Relaxed structures: Ti3V on amorphous ZrO2

The learned potential PET-MAD made the oxide and the electrode by melting and quenching. DFT then relaxed the atoms toward forces of 0.1 eV/Å.

A periodic stack of oxide and electrode (O84Ti55V18Zr42), relaxed in r2SCAN:
199
Lattice="10.5 0 0 0 10.5 0 0 0 24.5645" pbc="T T T"
Zr 1.589 2.198 0.132
Zr 9.214 0.035 0.271
Zr 1.655 7.796 0.294
Zr 6.974 2.489 0.466
Zr 9.407 5.181 0.495
O 2.945 3.724 0.7
O 3.237 6.265 0.845
O 0.241 9.156 0.913
O 0.582 6.215 0.996
O 5.351 9.13 0.963
O 5.926 6.532 1.144
O 2.79 0.816 1.181
O 0.398 3.686 1.213
O 8.039 8.97 1.433
O 0.14 1.203 1.475
O 5.451 1.279 1.548
O 5.604 3.894 1.548
O 8.041 1.056 1.679
O 8.308 3.798 1.736
O 2.648 8.652 1.833
O 8.561 6.344 1.862
Zr 1.95 4.889 2.071
Zr 4.362 7.481 2.2
Zr 6.593 10.13 2.418
Zr 1.485 10.334 2.407
Zr 6.912 5.324 2.652
Zr 9.868 2.515 2.904
Zr 9.015 7.994 3.098
Zr 5.039 2.581 3.246
O 2.652 6.508 3.383
O 3.298 3.949 3.461
O 5.233 8.867 3.535
O 5.217 6.213 3.57
O 1.047 1.508 3.803
O 0.432 4.077 3.769
O 0.044 9.355 3.753
O 0.023 6.794 3.882
O 6.108 0.875 4.028
O 6.473 3.742 4.047
O 7.759 6.624 4.123
O 7.738 9.272 4.075
O 2.496 9.793 4.125
O 9.069 1.514 4.518
O 3.78 1.617 4.556
Zr 1.596 7.952 4.595
Zr 4.272 10.128 5.003
Zr 2.196 2.971 5.081
Zr 3.672 5.62 5.111
Zr 6.278 7.658 5.071
Zr 10.269 5.444 5.445
O 3.761 7.839 5.471
Zr 0.223 0.35 5.552
Zr 7.536 0.598 5.667
O 4.274 3.708 5.953
O 5.631 5.905 5.978
O 1.692 6.357 6.025
O 8.51 4.708 6.187
O 6.109 9.524 6.172
O 2.026 1.173 6.35
Zr 6.494 3.948 6.361
O 1.268 9.032 6.385
O 6.039 1.81 6.478
O 0.585 3.711 6.451
O 9.086 9.879 6.605
V 4.039 1.744 6.783
Ti 9.289 3.146 7.344
Ti 2.809 7.688 7.388
Ti 10.198 8.305 7.511
Ti 1.551 5.104 7.788
Ti 8.297 6.065 7.81
Ti 5.542 6.519 7.797
Ti 7.501 8.839 7.752
Ti 1.329 2.288 7.897
Ti 3.859 3.931 7.906
Ti 4.951 9.611 7.917
Ti 2.251 10.218 7.85
V 9.318 0.642 8.29
Ti 6.619 1.798 8.402
Ti 3.984 1.151 9.524
V 8.105 3.863 9.554
Ti 5.848 4.578 9.59
Ti 10.403 6.154 9.598
Ti 3.492 6.123 9.859
V 5.787 7.935 9.859
Ti 9.233 8.967 9.946
Ti 1.482 8.185 10.03
V 3.444 9.011 9.992
Ti 10.409 3.29 10.116
Ti 2.423 3.385 10.077
Ti 1.075 0.623 10.187
Ti 6.591 10.282 10.267
Ti 7.88 6.573 10.525
Ti 8.473 1.71 10.867
V 5.945 2.18 11.129
Ti 1.634 5.347 11.893
V 5.613 6.515 11.948
Ti 4.206 4.22 12.013
Ti 7.104 4.309 12.107
Ti 10.264 7.598 12.06
Ti 3.626 1.258 12.306
Ti 9.724 4.875 12.325
V 7.661 8.618 12.296
Ti 4.893 9.346 12.253
V 3.296 7.166 12.371
Ti 9.822 10.42 12.361
Ti 1.107 2.497 12.471
Ti 2.01 9.389 12.666
Ti 6.963 0.443 13.135
Ti 8.966 2.647 13.622
V 7.823 6.865 13.582
Ti 5.96 2.542 14.031
V 10.151 8.966 14.299
Ti 3.234 2.907 14.416
Ti 5.645 5.14 14.432
V 0.871 6.914 14.364
Ti 5.069 7.744 14.414
V 2.967 5.583 14.494
V 4.537 0.161 14.622
Ti 1.489 0.704 14.566
V 8.485 5.185 14.587
Ti 0.532 4.323 14.772
V 7.231 9.147 14.951
Ti 9.091 0.532 15.276
Ti 2.718 8.811 15.361
Ti 7.762 3.485 16.201
Ti 9.428 7.298 16.19
Ti 6.479 1.037 16.345
V 5.079 3.362 16.347
Ti 0.343 2.164 16.518
Ti 4.343 6.207 16.621
Ti 6.878 6.88 16.599
Ti 3.277 0.917 16.699
V 5.212 9.053 16.662
Ti 2.473 3.795 16.86
Ti 1.423 6.577 17.017
Ti 0.542 9.767 16.963
Ti 8.101 9.35 17.418
O 4.304 4.554 17.93
O 10.033 6.473 17.897
O 3.148 6.929 17.995
O 6.98 0.335 18.155
O 8.224 3.856 18.222
O 1.533 4.908 18.232
O 10.321 2.496 18.454
O 6.711 6.254 18.524
O 4.882 9.175 18.604
O 3.287 0.526 18.699
Zr 8.383 1.735 18.745
Zr 6.279 4.256 18.782
Zr 10.067 4.632 18.845
Zr 2.812 8.791 18.877
O 0.932 9.855 18.998
Zr 1.569 1.52 19.067
Zr 10.259 8.042 19.333
Zr 5.249 0.741 19.387
O 8.287 8.69 19.398
Zr 3.095 5.413 19.513
Zr 6.214 7.942 19.591
O 2.758 3.177 19.661
O 6.623 2.381 19.812
O 1.455 6.895 20.05
O 4.33 7.144 20.366
O 9.404 6.11 20.549
O 6.359 9.969 20.608
O 0.204 3.894 20.677
O 8.94 0.987 20.808
O 6.146 4.813 20.901
O 2.876 9.327 20.984
O 1.259 1.368 21.146
O 4.543 1.823 21.06
O 2.624 5.005 21.447
O 10.257 8.984 21.422
Zr 8.188 9.605 21.385
O 7.172 7.591 21.594
Zr 2.816 2.889 21.701
O 8.178 3.492 21.654
Zr 0.723 5.705 21.709
Zr 6.096 2.952 21.896
Zr 7.877 5.627 22
Zr 9.828 2.449 22.116
Zr 1.348 10.08 22.102
Zr 3.744 7.858 22.223
O 4.344 3.745 22.842
O 1.818 7.045 22.921
O 1.125 3.242 23.015
O 9.768 5.096 23.034
O 5.093 9.194 23.011
O 2.953 1.357 23.252
O 5.031 6.623 23.308
O 7.994 9.569 23.433
O 0.23 0.671 23.474
O 5.89 1.489 23.562
O 2.614 9.275 23.647
O 6.692 4.139 23.722
O 8.676 2.015 23.902
O 7.978 6.527 23.869
Zr 6.565 7.973 24.065
Zr 4.353 0.246 24.265
Zr 4.697 4.895 24.446

A periodic stack of oxide and electrode (O84Ti55V18Zr42), relaxed in r2SCAN:
199
Lattice="10.5 0 0 0 10.5 0 0 0 25.3117" pbc="T T T"
Zr 3.65 10.319 0.165
Zr 7.671 1.581 0.273
Zr 3.417 3.258 0.346
O 10.064 4.958 0.46
O 6.986 10.033 0.792
O 1.618 2.478 1.037
O 7.209 3.61 0.95
O 5.719 6.503 1.027
Zr 9.483 6.669 1.121
O 4.629 8.829 1.187
O 9.515 2.315 1.274
O 4.385 1.368 1.427
O 1.924 10.252 1.421
O 2.279 7.344 1.642
O 3.773 4.639 1.786
O 10.022 10.249 1.92
Zr 4.088 7.005 2.218
O 7.985 7.868 2.231
O 7.338 1.436 2.452
Zr 0.72 1.509 2.549
Zr 8.066 9.801 2.57
Zr 8.277 3.352 2.801
O 8.561 5.399 2.817
O 10.423 7.411 2.86
Zr 1.498 8.699 2.926
Zr 5.247 0.922 3.221
O 2.387 2.449 3.541
O 10.092 2.845 3.688
O 3.41 8.375 3.713
Zr 3.632 4.102 3.761
O 6.446 9.911 3.849
O 5.392 2.776 3.882
O 4.739 5.924 3.976
O 1.223 0.091 4.105
Zr 8.837 6.928 4.122
O 2.061 5.125 4.356
O 8.969 9.309 4.525
O 3.938 0.379 4.785
O 7.86 3.39 4.867
O 7.153 7.36 5.127
O 1.19 8.178 5.126
Zr 2.404 1.599 5.434
O 9.867 5.698 5.407
Zr 9.798 3.561 5.643
Zr 3.235 9.024 5.733
O 3.79 3.311 5.775
Zr 5.388 6.633 5.788
Zr 1.42 6.135 5.878
Zr 7.253 9.479 5.851
Zr 0.029 9.916 5.891
O 0.334 1.633 5.989
Zr 5.97 2.895 5.991
O 6.622 0.973 6.222
O 3.344 6.934 6.313
O 5.237 8.733 6.253
O 6.086 4.894 6.465
O 2.09 10.395 6.795
O 1.075 4.065 6.91
O 8.826 8.356 7.088
O 9.098 2.939 7.385
Ti 3.226 3.495 7.669
Ti 0.319 2.028 8.025
Ti 6.711 0.88 8.23
Ti 10.292 7.501 8.161
Ti 3.429 0.737 8.255
Ti 5.281 9.07 8.254
V 5.939 4.9 8.37
Ti 3.098 6.867 8.402
Ti 8.978 9.954 8.415
Ti 7.571 7.582 8.506
Ti 1.258 9.52 8.566
Ti 1.171 4.915 8.742
Ti 8.212 3.116 9.043
V 5.181 2.671 9.196
Ti 8.986 5.739 9.945
V 3.76 4.81 10.032
Ti 5.462 7.003 10.1
Ti 2.487 2.316 10.158
Ti 3.372 9.054 10.361
Ti 9.388 1.062 10.501
V 6.511 4.539 10.606
Ti 1.138 7.077 10.572
Ti 9.528 8.621 10.633
Ti 6.901 9.675 10.64
V 4.474 0.72 10.809
Ti 0.255 3.474 10.811
V 1.27 10.446 10.92
Ti 6.805 1.861 11.406
V 8.705 3.569 11.745
V 3.271 6.876 11.651
V 4.569 2.939 11.919
Ti 7.62 6.873 12.01
V 5.019 5.707 12.371
Ti 2.479 4.386 12.456
Ti 10.103 5.818 12.625
Ti 5.402 8.418 12.596
Ti 10.453 0.486 12.868
V 2.668 1.664 12.919
V 0.277 8.46 12.926
Ti 2.674 9.543 13.109
V 5.124 0.379 13.155
Ti 6.767 4.298 13.172
Ti 8.026 9.243 13.42
Ti 0.342 3.151 13.612
Ti 1.962 6.7 13.844
Ti 7.957 1.744 14.014
Ti 5.091 2.361 14.679
Ti 8.766 4.405 14.668
Ti 6.907 6.735 14.658
Ti 4.277 5.476 14.846
V 9.597 7.088 14.998
Ti 4.479 8.178 15.126
Ti 1.444 0.913 15.191
V 0.961 8.727 15.348
V 3.81 0.147 15.359
Ti 2.54 3.381 15.367
V 0.577 5.225 15.476
Ti 6.438 10.396 15.515
Ti 9.266 10.454 15.55
Ti 6.302 4.391 16.148
Ti 10.355 2.785 16.479
Ti 2.555 6.789 16.696
Ti 7.721 8.185 16.699
Ti 7.706 2.243 16.809
Ti 8.676 5.435 17.081
V 5.418 6.375 17.445
Ti 2.321 9.795 17.361
Ti 3.858 4.371 17.501
Ti 5.102 1.4 17.565
Ti 10.427 7.66 17.597
Ti 0.035 0.219 17.741
Ti 4.954 8.888 17.764
Ti 2.381 2.036 18.109
O 0.49 2.366 18.401
O 1.545 6.762 18.438
O 6.641 8.143 18.509
Zr 7.496 10.304 18.624
O 9.603 6.12 18.749
O 7.289 2.035 18.837
O 4.482 2.851 18.771
Zr 0.679 4.735 18.788
O 3.288 8.881 18.821
O 5.412 0.008 19.019
Zr 6.407 3.969 19.106
O 4.702 5.416 19.266
O 9.488 0.097 19.418
Zr 9.258 2.21 19.647
Zr 7.993 7.075 19.694
Zr 3.138 6.966 19.8
Zr 3.566 0.063 20.102
O 2.555 1.955 20.234
O 9.978 3.972 20.333
Zr 3.507 3.844 20.411
O 1.854 5.109 20.516
O 7.479 5.195 20.504
Zr 0.217 9.482 20.785
O 1.667 7.926 21.045
O 9.285 8.006 21.032
O 4.246 8.65 21.162
O 5.424 3.674 21.34
O 6.586 7.522 21.254
O 7.562 10.353 21.314
O 10.384 1.165 21.418
O 8.149 2.462 21.442
O 4.836 0.717 21.685
O 3.774 5.926 21.704
O 2.106 10.295 21.71
Zr 5.827 5.792 21.979
Zr 6.006 9.387 22.092
Zr 8.989 4.16 22.205
Zr 1.656 1.746 22.372
O 3.03 3.312 22.351
Zr 8.685 0.865 22.705
Zr 1.773 5.252 22.717
O 10.06 5.943 22.735
Zr 2.842 8.479 22.734
O 0.459 3.539 22.789
Zr 5.1 2.31 22.907
O 10.146 9.508 22.895
O 7.295 4.866 23.153
Zr 9.172 7.722 23.231
O 7.41 8.799 23.517
O 2.093 6.926 23.632
O 6.678 1.349 23.75
O 5.566 6.662 23.78
O 4.777 9.279 23.885
O 8.875 2.787 23.963
O 0.803 1.306 24.129
O 3.616 1.541 24.192
O 2.168 9.538 24.322
O 5.036 3.809 24.451
O 2.075 4.274 24.593
O 8.977 0.33 24.711
Zr 0.186 3.251 24.986
O 7.968 6.752 25.01
Zr 6.52 5.122 25.067
O 10.184 8.072 25.082
Zr 0.316 10.022 25.13
Zr 6.233 8.231 25.203

A periodic stack of oxide and electrode (O84Ti55V18Zr42), relaxed in r2SCAN:
199
Lattice="10.5 0 0 0 10.5 0 0 0 24.9916" pbc="T T T"
Zr 8.452 9.043 0.011
O 8.663 4.41 0.085
Zr 1.499 5.573 0.141
O 0.512 0.591 0.226
O 3.763 2.932 0.258
Zr 6.603 5.913 0.266
Zr 3.796 8.245 0.309
Zr 1.804 2.168 0.355
Zr 7.743 2.399 0.363
O 8.419 0.44 0.846
O 6.011 1.44 0.853
O 4.914 6.584 1.021
O 6.398 3.999 1.202
O 1.38 3.987 1.364
O 0.002 6.194 1.542
O 2.42 6.925 1.463
O 6.867 8.802 1.548
O 3.818 0.972 1.737
O 7.891 6.428 1.815
O 9.505 8.844 1.848
Zr 4.816 2.977 2.038
Zr 10.069 0.399 2.1
O 8.972 2.584 2.111
Zr 9.084 4.835 2.098
Zr 5.714 10.322 2.246
O 4.089 8.86 2.332
O 1.314 1.75 2.558
O 3.641 4.661 2.626
O 1.233 9.615 2.606
Zr 0.711 7.666 2.77
Zr 4.046 6.639 3.064
Zr 2.767 0.245 3.295
O 6.062 1.883 3.254
Zr 7.739 7.983 3.27
Zr 1.89 3.677 3.379
O 10.367 4.175 3.605
O 7.191 9.949 3.711
O 7.681 4.38 3.838
O 6.05 6.85 3.763
O 3.498 2.473 4.003
O 2.287 7.164 4.091
O 9.661 7.446 4.096
O 9.618 0.732 4.195
Zr 8.92 2.781 4.236
O 4.541 10.44 4.29
O 4.259 5.582 5.052
Zr 5.514 1.614 5.175
O 2.031 10.472 5.191
O 1.904 4.41 5.301
Zr 6.4 5.368 5.278
O 7.582 1.908 5.567
O 7.569 8.223 5.617
Zr 8.084 10.302 5.602
O 10.122 2.803 5.949
O 5.567 3.579 5.985
Ti 3.564 3.709 6.085
O 8.362 5.654 6.061
Zr 0.5 0.862 6.224
Zr 2.716 6.46 6.191
Zr 9.404 7.431 6.415
Zr 3.717 9.976 6.419
O 5.957 10.398 6.444
O 3.878 1.682 6.544
O 9.923 9.518 6.491
O 0.667 6.301 6.719
Ti 0.722 4.18 7.013
O 2.497 8.404 7.14
Ti 8.584 2.419 7.371
Ti 6.504 8.435 7.41
Ti 8.095 5.101 7.848
Ti 5.772 3.41 8.083
Ti 2.957 1.802 8.236
V 6.298 0.58 8.265
Ti 8.999 10.245 8.334
Ti 1.532 9.613 8.46
Ti 3.753 7.814 8.634
Ti 3.127 4.636 8.686
Ti 5.678 5.978 8.786
Ti 0.707 6.509 8.78
Ti 0.2 1.74 9.068
V 8.439 7.066 9.369
V 10.187 4.28 9.466
V 6.977 9.315 9.719
V 7.846 1.893 9.751
Ti 4.08 10.028 9.756
Ti 7.568 4.65 10.344
Ti 10.026 8.717 10.422
Ti 4.675 1.616 10.681
V 1.401 0.433 10.771
Ti 1.986 3.432 10.753
Ti 2.015 8.297 10.785
Ti 4.794 4.163 11.042
Ti 5.298 7.72 11.141
Ti 9.979 2.765 11.443
Ti 2.963 5.964 11.368
Ti 0.032 6.135 11.357
Ti 9.073 0.437 11.533
Ti 7.957 7.811 12.022
Ti 6.429 10.302 12.03
Ti 7.019 2.597 12.12
V 6.342 5.732 12.411
Ti 3.622 9.47 12.518
Ti 2.336 1.567 12.826
Ti 8.664 4.739 12.881
Ti 0.603 9.41 12.988
Ti 1.127 4.406 13.221
V 3.598 3.889 13.572
Ti 4.958 1.436 13.699
V 9.919 6.928 13.784
Ti 10.175 1.707 13.894
Ti 1.944 7.264 13.884
V 5.812 8.642 13.865
Ti 4.449 6.516 14.006
Ti 8.48 9.705 14.113
Ti 6.034 4.206 14.364
V 7.507 1.911 14.512
Ti 7.386 6.685 14.68
Ti 3.428 9.823 14.984
V 9.203 3.849 15.14
V 0.837 10.357 15.249
Ti 2.029 2.393 15.484
Ti 0.788 5.365 15.73
V 10.167 8.2 15.671
Ti 6.199 0.11 16.044
Ti 4.761 2.517 16.241
Ti 9.055 0.815 16.331
Ti 3.484 5.095 16.37
V 4.624 8.105 16.372
Ti 7.229 3.697 16.731
Ti 7.696 8.521 16.664
Ti 1.931 7.997 16.782
Ti 8.929 5.926 16.941
V 5.871 6.213 16.896
V 10.444 3.058 17.031
Ti 3.624 0.33 17.543
O 7.671 0.087 17.553
V 1.002 0.376 17.567
O 4.398 2.318 18.231
Ti 2.432 2.892 18.204
O 3.159 4.858 18.537
Ti 3.662 6.816 18.466
O 7.286 3.165 18.609
Zr 0.994 5.543 18.609
O 7.706 8.191 18.679
Zr 6.284 1.348 18.758
O 1.757 7.522 18.763
O 9.233 5.666 18.91
O 5.626 6.481 18.891
O 0.327 3.477 18.962
Zr 5.283 4.368 19.103
Zr 5.656 8.722 19.168
Zr 8.899 9.852 19.229
O 0.442 10.116 19.368
O 4.321 10.427 19.501
Zr 2.351 9.315 19.747
Zr 8.868 3.78 19.944
O 9.016 1.559 20.102
O 6.995 10.375 20.075
Zr 7.809 6.733 20.206
O 3.912 7.921 20.236
Zr 0.657 1.583 20.29
O 2.494 2.8 20.395
O 6.872 4.886 20.434
O 5.577 2.514 20.455
O 9.294 8.179 20.701
Zr 3.939 1.355 21.022
O 4.215 5.049 21.242
O 1.532 5.774 21.176
O 6.439 7.916 21.165
O 2.161 0.307 21.297
O 0.157 3.346 21.534
O 9.108 5.647 21.576
O 8.042 3.255 21.818
O 1.655 8.328 21.821
Zr 3.333 6.804 21.887
O 10.235 0.478 22.083
Zr 2.219 4.017 22.087
Zr 10.432 7.253 22.132
Zr 8.386 1.201 22.211
Zr 5.912 3.832 22.155
O 4.942 0.161 22.348
O 4.015 2.792 22.584
Zr 6.027 8.935 22.854
Zr 9.559 4.156 23.142
O 4.443 7.725 23.3
Zr 1.219 10.042 23.306
O 7.637 10.146 23.313
O 6.408 5.179 23.435
O 6.452 2.265 23.502
O 2.779 5.602 23.528
O 10.011 8.655 23.635
O 0.025 5.919 23.739
O 9.111 2.207 23.83
O 2.642 0.93 23.9
O 1.141 3.545 23.88
Zr 4.7 1.29 24.207
O 7.18 7.695 24.164
O 2.095 8.677 24.474
O 5.046 9.799 24.823

A periodic stack of oxide and electrode (O84Ti55V18Zr42), relaxed in r2SCAN:
199
Lattice="10.5 0 0 0 10.5 0 0 0 25.2541" pbc="T T T"
O 4.412 2.489 0.057
Zr 6.919 5.688 0.34
Zr 8.683 9.018 0.269
O 2.486 0.42 0.435
Zr 3.467 7.301 0.356
O 4.693 8.966 0.502
Zr 9.787 4.038 0.602
O 8.367 2.382 0.686
O 1.112 2.736 0.785
O 1.765 8.209 0.984
Zr 6.299 2.337 1.058
O 5.026 6.222 1.054
O 10.44 0.081 1.242
O 0.751 5.181 1.215
O 7.167 7.732 1.305
O 9.722 7.837 1.584
O 5.26 0.718 1.699
O 7.793 10.169 1.708
O 6.232 4.255 1.75
O 8.452 5.286 1.859
O 3.253 3.953 1.959
Zr 1.799 9.931 2.125
Zr 5.818 9.336 2.324
Zr 9.076 1.155 2.424
Zr 0.89 6.76 2.39
O 3.044 6.766 2.559
O 9.837 3.137 2.712
Zr 1.562 3.247 2.894
Zr 4.548 5.231 2.863
O 7.265 2.036 3.028
Zr 8.279 7.236 3.083
O 3.648 9.708 3.143
O 1.712 1.151 3.331
Zr 7.755 4.029 3.479
O 5.407 7.666 3.741
O 1.307 4.967 3.823
O 1.348 8.598 3.754
O 10.043 6.717 3.853
O 5.714 4.001 4.043
O 6.453 10.05 4.105
O 9.33 0.876 4.386
O 7.535 5.826 4.354
Zr 3.334 7.813 4.406
Zr 3.362 0.778 4.705
O 2.929 2.944 4.698
O 8.342 8.33 4.828
O 3.78 5.593 4.858
Zr 7.289 1.206 5.136
O 5.169 1.556 5.251
O 8.024 3.36 5.462
Zr 10.363 7.901 5.571
Zr 6.332 8.561 5.574
Zr 4.728 3.608 5.738
O 4.034 9.369 5.685
Zr 1.81 4.899 5.831
O 1.95 7.166 5.825
Zr 10.458 1.217 6.099
O 10.317 5.757 6.203
O 2.042 0.627 6.263
Zr 8.264 5.443 6.41
O 0.809 3.105 6.473
O 10.019 9.726 6.592
O 6.837 10.157 6.797
O 7.08 7.142 6.892
O 6.055 4.581 7.05
O 3.26 4.048 7.276
Ti 5.505 1.156 7.401
Ti 7.504 3.022 7.549
Ti 3.116 9.702 7.516
Ti 2.404 2.154 7.694
V 2.046 7.465 7.723
Ti 8.415 0.418 7.945
V 0.076 6.211 8.12
V 10.398 3.318 8.289
Ti 6.056 6.066 8.366
Ti 0.044 9.019 8.357
V 8.318 7.522 8.476
Ti 4.883 3.372 8.614
Ti 2.692 5.215 8.783
Ti 6.194 9.404 8.89
V 0.446 1.132 9.416
V 8.453 5.088 9.383
Ti 4.021 0.818 9.628
Ti 4.134 7.836 9.768
Ti 6.633 1.412 10.012
Ti 2.005 9.693 10.181
Ti 9.02 2.565 10.298
V 1.72 7.095 10.318
Ti 8.69 9.786 10.315
Ti 0.557 4.705 10.445
Ti 2.161 2.701 10.6
Ti 6.91 7.253 10.648
Ti 9.705 7.126 10.662
Ti 6.163 4.388 10.782
Ti 3.661 5.583 11.437
Ti 5.391 9.819 11.607
Ti 4.819 2.239 12.116
Ti 10.375 1.169 12.174
Ti 8.307 5.397 12.412
Ti 0.482 9.004 12.381
Ti 2.667 0.739 12.5
Ti 3.146 8.344 12.462
Ti 7.472 2.706 12.675
V 1.059 6.348 12.696
V 8.426 8.011 12.831
Ti 7.701 0.019 12.879
V 2.61 3.711 12.926
Ti 10.435 3.752 13.007
Ti 5.67 7.375 13.048
Ti 5.665 4.556 13.517
V 3.651 5.849 14.038
Ti 4.424 10.111 14.301
V 9.987 6.291 14.526
V 1.231 2.01 14.57
Ti 9.607 9.106 14.673
Ti 9.038 1.25 14.935
Ti 3.936 2.556 14.9
Ti 1.762 7.708 14.905
V 1.814 10.34 14.937
Ti 8.577 3.943 14.96
Ti 1.509 4.727 15.004
Ti 7.611 6.818 14.959
V 6.791 9.224 15.111
Ti 6.528 1.659 15.238
Ti 4.686 7.526 15.628
Ti 6.312 4.832 16.336
Ti 0.13 3.379 16.725
Ti 3.689 4.971 16.662
V 9.463 8.267 16.828
Ti 0.133 0.554 16.887
V 2.458 1.702 16.88
Ti 4.966 10.333 16.85
Ti 9.106 5.689 17.085
Ti 2.441 9.175 17.206
V 8.398 2.443 17.276
Ti 1.38 6.354 17.313
Ti 5.059 2.53 17.495
Ti 6.833 7.438 17.483
Ti 7.837 10.456 17.482
O 7.299 5.354 18.114
O 9.799 9.771 18.186
O 0.052 4.846 18.437
O 3.195 2.511 18.63
O 4.008 9.305 18.617
O 3.23 5.462 18.666
O 1.647 7.842 18.725
Zr 1.759 3.851 19.136
Zr 5.444 5.192 19.231
O 5.667 7.315 19.163
O 8.453 2.779 19.328
O 5.583 3.148 19.396
Zr 10.186 8.045 19.402
O 7.721 0.164 19.499
Zr 3.463 0.673 19.453
Zr 9.755 0.963 19.668
Zr 3.475 7.418 19.7
Zr 6.017 9.316 19.72
Zr 8.662 4.94 19.82
Zr 6.792 1.873 20.354
O 0.598 2.367 20.425
O 5.211 0.586 20.547
O 2.205 10.302 20.683
O 6.896 5.125 20.822
O 9.455 6.693 20.805
O 9.948 9.6 20.809
O 1.955 4.478 21.109
O 4.38 5.802 21.137
O 4.475 8.565 21.133
O 2.075 7.437 21.361
O 7.086 8.796 21.504
O 8.46 1.148 21.833
O 9.311 4.287 21.787
O 6.532 2.761 22.18
Zr 0.601 3.371 22.181
Zr 2.612 9.255 22.279
Zr 8.746 9.611 22.415
Zr 5.824 4.629 22.57
Zr 2.805 5.829 22.567
Zr 9.6 6.159 22.842
Zr 5.661 8.346 22.96
O 3.982 4.201 23.175
O 0.826 5.319 23.181
O 4.344 10.057 23.215
O 1.212 10.121 23.388
O 3.621 7.611 23.508
Zr 7.901 2.113 23.646
O 1.897 2.436 23.557
O 6.235 6.414 23.616
O 9.554 8.072 23.554
O 9.909 2.804 23.966
O 7.179 9.048 24.053
O 9.157 0.243 24.208
O 6.757 3.907 24.424
Zr 0.657 1.036 24.645
O 6.433 1.137 24.585
O 8.842 5.477 24.6
O 2.762 5.61 24.774
Zr 4.418 0.41 25.017
Zr 2.844 3.615 25.029
